Relaxed crystal structures

TlScP2S7 (C2), relaxed in r2SCAN+rVV10:
{"group": "C2", "cell": {"a": 8.668, "b": 9.837, "c": 6.256, "beta": 98.14}, "sites": [["Tl", "2a", 0, 0, 0], ["Sc", "2b", 0, 0.3865, 0.5], ["P", "4c", 0.1972, 0.7383, 0.5912], ["S", "2b", 0, 0.8688, 0.5], ["S", "4c", 0.1368, 0.5739, 0.7523], ["S", "4c", 0.168, 0.3602, 0.1988], ["S", "4c", 0.2012, 0.2108, 0.6758]]}

TlPO4 (Cmcm), relaxed in r2SCAN+rVV10:
{"group": "Cmcm", "cell": {"a": 5.433, "b": 7.987, "c": 7.111}, "sites": [["Tl", "4a", 0, 0, 0], ["P", "4c", 0, 0.3592, 0.25], ["O", "8f", 0, 0.2622, 0.0656], ["O", "8g", 0.2338, 0.4732, 0.25]]}

K2NaTlP2 (Ibam), relaxed in r2SCAN+rVV10:
{"group": "Ibam", "cell": {"a": 6.572, "b": 14.95, "c": 6.724}, "sites": [["Tl", "4a", 0, 0, 0.25], ["Na", "4b", 0.5, 0, 0.25], ["P", "8j", 0.2242, 0.1025, 0], ["K", "8j", 0.2426, 0.3247, 0]]}

TlPO4 (I-4), relaxed in r2SCAN+rVV10:
{"group": "I-4", "cell": {"a": 5.724, "c": 5.242}, "sites": [["P", "2a", 0, 0, 0], ["Tl", "2c", 0, 0.5, 0.25], ["O", "8g", 0.1538, 0.166, 0.1609]]}

K3TlP2 (Ibam), relaxed in r2SCAN+rVV10:
{"group": "Ibam", "cell": {"a": 7.218, "b": 14.216, "c": 8.248}, "sites": [["Tl", "4c", 0, 0, 0], ["K", "4b", 0.5, 0, 0.25], ["K", "8g", 0, 0.2478, 0.25], ["P", "8j", 0.235, 0.1208, 0]]}

K6TlP3 (P1), relaxed in r2SCAN+rVV10:
{"group": "P1", "cell": {"a": 5.663, "b": 8.955, "c": 7.586, "alpha": 65.12, "beta": 95.67, "gamma": 72.23}, "sites": [["Tl", "1a", 0.333, 0, 0.333], ["P", "1a", 0.0369, 0.0407, 0.0081], ["P", "1a", 0.291, 0.3061, 0.3303], ["P", "1a", 0.5886, 0.6858, 0.6404], ["K", "1a", 0.5177, 0.983, 0.8021], ["K", "1a", 0.7541, 0.3626, 0.0934], ["K", "1a", 0.0459, 0.6953, 0.3662], ["K", "1a", 0.7783, 0.3425, 0.5419], ["K", "1a", 0.1128, 0.7374, 0.8606], ["K", "1a", 0.2673, 0.3442, 0.8593]]}

K6TlP3 (P1), relaxed in r2SCAN+rVV10:
{"group": "P1", "cell": {"a": 5.579, "b": 9.058, "c": 7.567, "alpha": 66.82, "beta": 96.08, "gamma": 70.44}, "sites": [["Tl", "1a", 0.333, 0, 0.333], ["P", "1a", -0.0149, 0.0573, 0.0286], ["P", "1a", 0.3187, 0.2701, 0.3877], ["P", "1a", 0.5876, 0.6885, 0.6371], ["K", "1a", 0.5054, 0.9477, 0.8764], ["K", "1a", 0.7359, 0.3989, 0.1059], ["K", "1a", 0.0982, 0.6706, 0.3457], ["K", "1a", 0.786, 0.3414, 0.5763], ["K", "1a", -0.0569, 0.915, 0.6298], ["K", "1a", 0.2486, 0.3697, 0.8857]]}

Cs2K4TlP3 (P1), relaxed in r2SCAN+rVV10:
{"group": "P1", "cell": {"a": 6.075, "b": 9.161, "c": 7.515, "alpha": 68.68, "beta": 98.18, "gamma": 70.59}, "sites": [["Tl", "1a", 0.333, 0, 0.333], ["P", "1a", 1.0068, 0.0533, 0.0247], ["P", "1a", 0.324, 0.2662, 0.3959], ["P", "1a", 0.5819, 0.6889, 0.6219], ["K", "1a", 0.5014, 0.9465, 0.875], ["K", "1a", 0.7894, 0.3954, 0.091], ["K", "1a", 0.1423, 0.6675, 0.3194], ["K", "1a", 0.7903, 0.3402, 0.5687], ["Cs", "1a", 0.9478, 0.9107, 0.6293], ["Cs", "1a", 0.2787, 0.3769, 0.8576]]}

K4Li2TlP3 (Fmm2), relaxed in r2SCAN+rVV10:
{"group": "Fmm2", "cell": {"a": 9.955, "b": 13.645, "c": 8.028}, "sites": [["K", "16e", 0.1843, 0.1304, 0], ["Li", "8c", 0, 0.1723, 0.3607], ["Tl", "4a", 0, 0, 0.594], ["P", "4a", 0, 0, 0.2621], ["P", "8c", 0, 0.1819, 0.6677]]}

Cs4Na2TlP3 (Fmm2), relaxed in r2SCAN:
{"group": "Fmm2", "cell": {"a": 11.228, "b": 14.953, "c": 8.837}, "sites": [["Cs", "16e", 0.1847, 0.1273, 0.005], ["Na", "8c", 0, 0.1799, 0.3526], ["Tl", "4a", 0, 0, 0.5711], ["P", "4a", 0, 0, 0.27], ["P", "8c", 0, 0.1648, 0.6677]]}

K5TlP2S (Imm2), relaxed in r2SCAN:
{"group": "Imm2", "cell": {"a": 5.899, "b": 14.494, "c": 7.922}, "sites": [["K", "2a", 0, 0, 0], ["K", "4d", 0, 0.3435, 0.2634], ["K", "4d", 0, 0.3456, 0.7852], ["Tl", "2a", 0, 0, 0.5185], ["P", "4d", 0, 0.1645, 0.5267], ["S", "2b", 0, 0.5, 0.5241]]}

K4ZnTlP3 (P-6), relaxed in r2SCAN:
{"group": "P-6", "cell": {"a": 7.927, "c": 5.132}, "sites": [["Tl", "1a", 0, 0, 0], ["Zn", "1e", "2/3", "1/3", 0], ["K", "1c", "1/3", "2/3", 0], ["P", "3j", 0.3539, 0.0566, 0], ["K", "3k", 0.6719, 1.0297, 0.5]]}

K5TlP2S (Imm2), relaxed in r2SCAN+rVV10:
{"group": "Imm2", "cell": {"a": 5.87, "b": 14.421, "c": 7.803}, "sites": [["K", "2a", 0, 0, 0], ["K", "4d", 0, 0.3434, 0.263], ["K", "4d", 0, 0.3449, 0.7876], ["Tl", "2a", 0, 0, 0.5174], ["P", "4d", 0, 0.165, 0.5274], ["S", "2b", 0, 0.5, 0.5259]]}
